Relaxed point defects in Ac3VO7 (P63)

Each is one defect in a periodic cell, named by the atoms that it adds and removes. Nearby atoms may have rearranged, and its site needn't be the most stable one. Unless it was free, the lattice is the bulk crystal's, which may come from another functional.

Sr in place of one Ac atom (Ac17O42SrV6, charge +1), loosely relaxed in r2SCAN:
66
Lattice="9.1346 0 -5.0202 -4.5673 7.9108 -5.0202 4.5673 7.9108 5.0202" pbc="T T T"
Ac 5.227 5.272 -6.286
O 6.6 7.382 -6.343
Ac 1.968 8.701 -6.327
O 3.05 6.459 -6.213
Ac 6.504 9.817 -6.187
O 4.087 9.967 -6.183
O 6.14 3.139 -4.883
O 9.092 5.368 -4.927
O 7.958 11.585 -4.852
O 4.645 13.192 -4.89
O 3.437 3.705 -4.813
O -0.426 9.029 -4.763
O 8.824 8.988 -4.797
O 1.494 11.049 -4.835
V 4.644 2.656 -4.176
V 0.004 10.577 -4.116
V 9.145 10.554 -4.137
Ac -1.942 7.06 -3.861
Ac 2.577 6.03 -3.783
Ac 7.229 7.12 -3.763
O 6.114 9.401 -3.786
Ac 3.897 10.578 -3.762
O 6.984 0.502 -3.694
O 5.078 5.886 -3.729
O 2.497 8.504 -3.695
O 9.671 13.745 -3.742
Ac 7.132 13.891 -3.728
Sr 8.33 2.9 -3.581
O 4.664 2.657 -2.44
O 0.301 6.774 -2.383
O -0.011 10.568 -2.397
O 9.106 10.609 -2.419
O 3.033 12.68 -2.389
O 1.135 4.142 -2.27
O 10.311 4.221 -2.33
O -1.513 4.682 -2.275
O 9.51 6.871 -2.258
O 5.709 12.129 -2.253
O 4.87 14.727 -2.284
O 7.637 4.887 -2.222
V -0.02 5.259 -1.623
V 9.187 5.306 -1.592
V 4.498 13.187 -1.63
Ac 2.237 1.932 -1.437
Ac 5.192 5.284 -1.264
O 6.578 7.369 -1.253
Ac 1.889 8.672 -1.282
Ac 6.613 9.824 -1.288
Ac 0.628 13.154 -1.288
O 2.106 15.193 -1.283
O 12.179 6.444 -1.191
O 2.998 6.458 -1.217
O 4.049 9.96 -1.214
Ac 11.181 8.666 -1.125
O -0.042 1.653 -0.515
O 4.412 13.163 0.104
O 3.368 3.7 0.229
O 8.841 9.029 0.162
O 1.512 11.033 0.172
O 0.941 1.4 0.626
Ac 3.934 10.593 1.095
Ac 7.207 7.107 1.205
O 6.097 9.384 1.24
O 5.051 5.88 1.27
Ac 2.56 6.064 1.262
O 2.621 8.565 1.401

Sr in place of one Ac atom (Ac17O42SrV6, charge +3), loosely relaxed in r2SCAN:
66
Lattice="9.1346 0 -5.0202 -4.5673 7.9108 -5.0202 4.5673 7.9108 5.0202" pbc="T T T"
O 3.897 8.511 -8.729
O 5.241 8.855 -8.735
O 3.085 6.516 -6.272
O 6.559 7.341 -6.286
Ac 5.239 5.178 -6.249
Ac 1.977 8.79 -6.166
Ac 6.448 9.812 -6.185
O 4.015 10.057 -6.107
O 0.033 5.369 -4.924
O 9.148 5.374 -4.934
O 4.619 13.177 -4.891
O 3.434 3.648 -4.834
O 8.786 9.009 -4.824
O 1.389 11.019 -4.78
O 7.905 11.596 -4.788
O 6.124 3.012 -4.699
O -0.56 9.014 -4.68
V 4.573 2.577 -4.088
V -0.139 10.581 -4.095
V 9.132 10.553 -4.143
Sr 8.457 3.121 -3.87
Ac 2.602 6.001 -3.784
Ac -1.917 6.968 -3.782
O 2.493 8.512 -3.79
O 6.064 9.399 -3.759
Ac 7.21 13.838 -3.779
O 5.091 5.839 -3.735
Ac 7.219 7.132 -3.746
Ac 3.887 10.681 -3.7
O 9.66 13.615 -3.709
O 4.536 2.564 -2.365
O 0.328 6.833 -2.351
O 9.184 10.522 -2.414
O -0.159 10.621 -2.38
O 4.986 14.81 -2.354
O 1.203 4.234 -2.336
O 10.311 4.216 -2.336
O -1.477 4.802 -2.316
O 7.626 4.858 -2.258
O 9.49 6.832 -2.29
O 5.776 12.176 -2.28
O 3.104 12.79 -2.29
V 0.037 5.298 -1.638
V 9.16 5.284 -1.598
V 4.622 13.281 -1.63
Ac 1.926 1.88 -1.357
Ac 11.105 8.752 -1.363
O -0.522 2.131 -1.32
Ac 5.189 5.234 -1.269
Ac 1.9 8.696 -1.277
Ac 6.574 9.81 -1.284
Ac 0.618 13.117 -1.323
O 3.009 6.468 -1.229
O 6.579 7.343 -1.218
O 4.065 9.969 -1.237
O 1.982 15.225 -1.209
O 12.185 6.519 -1.148
O 1.483 11.027 0.134
O 3.209 3.67 0.221
O 8.92 8.916 0.252
Ac 2.546 6.035 1.23
Ac 7.226 7.114 1.216
Ac 3.928 10.647 1.165
O 5.053 5.835 1.264
O 2.531 8.551 1.297
O 6.133 9.386 1.288

Sr in place of one Ac atom (Ac17O42SrV6, atomic moments summing to 0.9 μB), loosely relaxed in r2SCAN:
66
Lattice="9.1346 0 -5.0202 -4.5673 7.9108 -5.0202 4.5673 7.9108 5.0202" pbc="T T T"
Ac 5.237 5.245 -6.284
O 6.602 7.386 -6.341
Ac 1.952 8.723 -6.312
O 3.049 6.465 -6.225
Ac 6.515 9.818 -6.194
O 4.094 9.974 -6.169
O 6.146 3.158 -4.906
O 3.432 3.719 -4.854
O 9.091 5.385 -4.915
O 4.645 13.19 -4.887
O 8.825 8.983 -4.8
O 1.512 11.063 -4.834
O 7.952 11.586 -4.842
O -0.442 9.015 -4.747
V 4.636 2.653 -4.166
V 0.013 10.581 -4.095
V 9.146 10.551 -4.144
Ac -1.914 7.05 -3.855
Ac 2.578 6.018 -3.8
Ac 7.224 7.113 -3.759
O 6.113 9.399 -3.791
Ac 3.889 10.582 -3.76
O 6.974 0.51 -3.688
O 5.079 5.884 -3.726
O 2.511 8.507 -3.696
O 9.67 13.748 -3.747
Ac 7.14 13.903 -3.727
Sr 8.32 2.899 -3.599
O 4.662 2.639 -2.408
O 0.322 6.781 -2.401
O -0.017 10.552 -2.362
O 9.113 10.599 -2.426
O 3.034 12.678 -2.389
O 1.145 4.14 -2.292
O 10.317 4.226 -2.327
O -1.514 4.677 -2.277
O 9.505 6.868 -2.257
O 5.712 12.128 -2.267
O 4.871 14.729 -2.286
O 7.632 4.886 -2.211
V -0.008 5.263 -1.62
V 9.184 5.305 -1.591
V 4.503 13.185 -1.638
Ac 2.244 1.94 -1.415
Ac 5.183 5.255 -1.258
O 6.569 7.363 -1.255
Ac 1.882 8.664 -1.295
Ac 6.634 9.825 -1.274
Ac 0.622 13.154 -1.291
O 2.112 15.174 -1.277
O 12.175 6.45 -1.188
O 3 6.459 -1.219
O 4.05 9.966 -1.215
Ac 11.138 8.682 -1.117
O -0.04 1.649 -0.526
O 4.428 13.158 0.096
O 3.377 3.719 0.221
O 8.811 8.999 0.152
O 1.511 11.037 0.168
O 0.941 1.397 0.624
Ac 3.934 10.602 1.104
Ac 2.558 6.064 1.247
Ac 7.206 7.127 1.198
O 6.084 9.384 1.245
O 5.05 5.888 1.28
O 2.611 8.571 1.398

Sr in place of one Ac atom (Ac17O42SrV6, charge +2, atomic moments summing to 0.8 μB), loosely relaxed in r2SCAN:
66
Lattice="9.1346 0 -5.0202 -4.5673 7.9108 -5.0202 4.5673 7.9108 5.0202" pbc="T T T"
O 3.854 8.492 -8.714
O 5.163 8.832 -8.743
O 3.077 6.505 -6.268
O 6.584 7.345 -6.285
Ac 5.236 5.224 -6.25
Ac 6.44 9.796 -6.155
Ac 1.999 8.776 -6.143
O 4.024 10.035 -6.092
O 0.017 5.365 -4.93
O 9.16 5.37 -4.942
O 4.626 13.158 -4.898
O 3.433 3.655 -4.839
O 8.803 9.008 -4.823
O 1.387 11.025 -4.787
O 7.908 11.591 -4.791
O 6.123 3.021 -4.707
O -0.575 9.024 -4.66
V 4.571 2.587 -4.095
V -0.139 10.596 -4.093
V 9.142 10.553 -4.144
Sr 8.449 3.133 -3.9
Ac 2.601 6.01 -3.791
Ac -1.897 6.955 -3.793
O 2.491 8.518 -3.779
O 6.07 9.398 -3.752
Ac 7.195 13.802 -3.77
O 5.093 5.862 -3.731
Ac 7.23 7.137 -3.746
Ac 3.891 10.67 -3.698
O 9.653 13.634 -3.701
O 4.537 2.573 -2.372
O 1.215 4.239 -2.353
O 0.339 6.827 -2.362
O 9.188 10.526 -2.418
O -0.157 10.646 -2.38
O 4.986 14.796 -2.368
O 10.31 4.207 -2.348
O -1.471 4.803 -2.322
O 7.629 4.859 -2.269
O 9.497 6.826 -2.29
O 5.76 12.16 -2.283
O 3.096 12.779 -2.299
V 0.048 5.292 -1.649
V 9.164 5.277 -1.606
V 4.609 13.273 -1.638
Ac 1.911 1.869 -1.366
Ac 11.124 8.758 -1.374
O -0.509 2.124 -1.325
Ac 5.194 5.258 -1.257
Ac 1.915 8.687 -1.274
Ac 6.566 9.795 -1.273
Ac 0.619 13.149 -1.304
O 3.021 6.474 -1.224
O 6.584 7.344 -1.217
O 4.069 9.954 -1.234
O 2.002 15.226 -1.198
O 12.177 6.521 -1.122
O 1.49 11.037 0.135
O 3.204 3.678 0.222
O 8.925 8.92 0.255
Ac 2.544 6.038 1.225
Ac 7.218 7.121 1.215
Ac 3.924 10.643 1.177
O 5.042 5.851 1.277
O 2.533 8.552 1.293
O 6.122 9.382 1.281

Sr in place of one Ac atom (Ac35O84SrV12, charge -1), relaxed in r2SCAN:
132
Lattice="9.1346 0 -10.0404 -4.5673 7.9108 -10.0404 4.5673 7.9108 10.0404" pbc="T T T"
O 5.055 5.866 -13.767
Ac 2.573 6.056 -13.833
Ac 7.189 7.143 -13.829
O 2.547 8.521 -13.753
Ac 3.945 10.587 -13.811
O 6.11 9.364 -13.74
O 7.634 4.805 -12.357
O 0.327 6.825 -12.352
O 5.752 12.137 -12.346
Ac 5.206 5.244 -11.31
O 3.04 6.467 -11.256
Ac 1.945 8.706 -11.308
Ac 6.566 9.79 -11.299
O 6.594 7.314 -11.247
O 4.084 9.965 -11.23
O 9.156 5.359 -9.957
O 3.388 3.707 -9.854
O 0.017 5.261 -9.948
O 1.518 11.05 -9.85
O 4.567 13.192 -9.937
O 6.073 3.145 -9.832
O -0.294 8.995 -9.846
O 8.82 8.989 -9.846
O 7.963 11.588 -9.848
V 4.572 2.655 -9.157
V 0.016 10.546 -9.16
V 9.144 10.538 -9.158
O 7.08 0.542 -8.757
Sr 8.49 2.71 -8.796
Ac 2.581 6.033 -8.797
Ac -1.936 7.122 -8.798
Ac 7.208 7.112 -8.791
Ac 3.937 10.579 -8.787
Ac 7.143 13.933 -8.79
O 5.058 5.866 -8.744
O 2.55 8.515 -8.735
O -2.984 9.326 -8.747
O 6.105 9.363 -8.732
O 9.637 13.747 -8.745
O 4.558 2.656 -7.429
O 10.328 4.219 -7.359
O 9.142 10.538 -7.433
O 0.03 10.556 -7.437
O 1.191 4.217 -7.339
O -1.495 4.768 -7.333
O 7.618 4.777 -7.349
O 0.328 6.82 -7.337
O 9.457 6.805 -7.328
O 5.746 12.128 -7.328
O 3.061 12.691 -7.335
O 4.887 14.735 -7.321
V 9.128 5.241 -6.665
V 0.008 5.269 -6.651
V 4.564 13.186 -6.643
Ac 6.553 0.836 -6.345
Ac 5.211 5.236 -6.29
Ac 1.936 8.698 -6.281
Ac -2.619 9.806 -6.343
Ac 6.565 9.79 -6.284
Ac 9.772 13.153 -6.288
O 8.655 2.075 -6.174
O 3.039 6.457 -6.234
O -2.554 7.301 -6.237
O 6.591 7.314 -6.225
O 4.076 9.962 -6.226
O 7.616 14.382 -6.24
O 0.014 5.272 -4.928
O 9.13 5.253 -4.934
O 4.561 13.177 -4.918
O 4.262 1.088 -4.833
O 6.083 3.146 -4.827
O 3.402 3.691 -4.821
O -0.329 8.996 -4.846
O 8.811 9.003 -4.822
O 1.491 11.038 -4.822
O 10.638 11.049 -4.824
O -1.191 11.611 -4.837
O 7.955 11.606 -4.83
V -0.023 10.545 -4.15
V 4.586 2.633 -4.137
V 9.135 10.554 -4.135
Ac -0.632 2.672 -3.761
Ac 2.582 6.023 -3.777
Ac 11.71 6.041 -3.762
Ac 7.204 7.124 -3.773
Ac 3.934 10.579 -3.773
Ac 2.627 15.063 -3.754
O 1.535 1.462 -3.725
O 5.069 5.865 -3.721
O 2.554 8.509 -3.728
O 11.683 8.508 -3.736
O 6.1 9.363 -3.721
O 0.499 13.776 -3.722
O 4.596 2.637 -2.415
O 0.332 6.846 -2.353
O -0.017 10.539 -2.423
O 9.13 10.566 -2.412
O 1.188 4.243 -2.307
O 7.635 4.791 -2.311
O 9.466 6.83 -2.309
O 5.757 12.132 -2.327
O 3.072 12.687 -2.313
V 0.006 5.307 -1.635
V 9.139 5.284 -1.622
V 4.578 13.182 -1.632
O -0.501 2.067 -1.273
Ac 5.205 5.248 -1.258
Ac 1.943 8.69 -1.268
Ac 6.573 9.8 -1.264
Ac 0.638 13.148 -1.262
Ac 1.929 1.9 -1.197
O 12.19 6.445 -1.216
O 3.042 6.462 -1.215
O 6.596 7.318 -1.208
Ac 11.123 8.719 -1.201
O 4.081 9.959 -1.216
O 2.016 15.222 -1.215
O 3.404 3.696 0.195
O 8.806 9.016 0.196
O 1.511 11.031 0.188
Ac 3.938 10.572 1.249
O 5.068 5.868 1.297
Ac 2.565 6.019 1.252
Ac 7.202 7.133 1.252
O 2.543 8.507 1.295
O 6.1 9.366 1.298
Ac 5.204 5.252 3.766
O 3.047 6.465 3.808
O 6.593 7.321 3.813
Ac 1.944 8.69 3.764
Ac 6.567 9.801 3.768
O 4.077 9.956 3.795
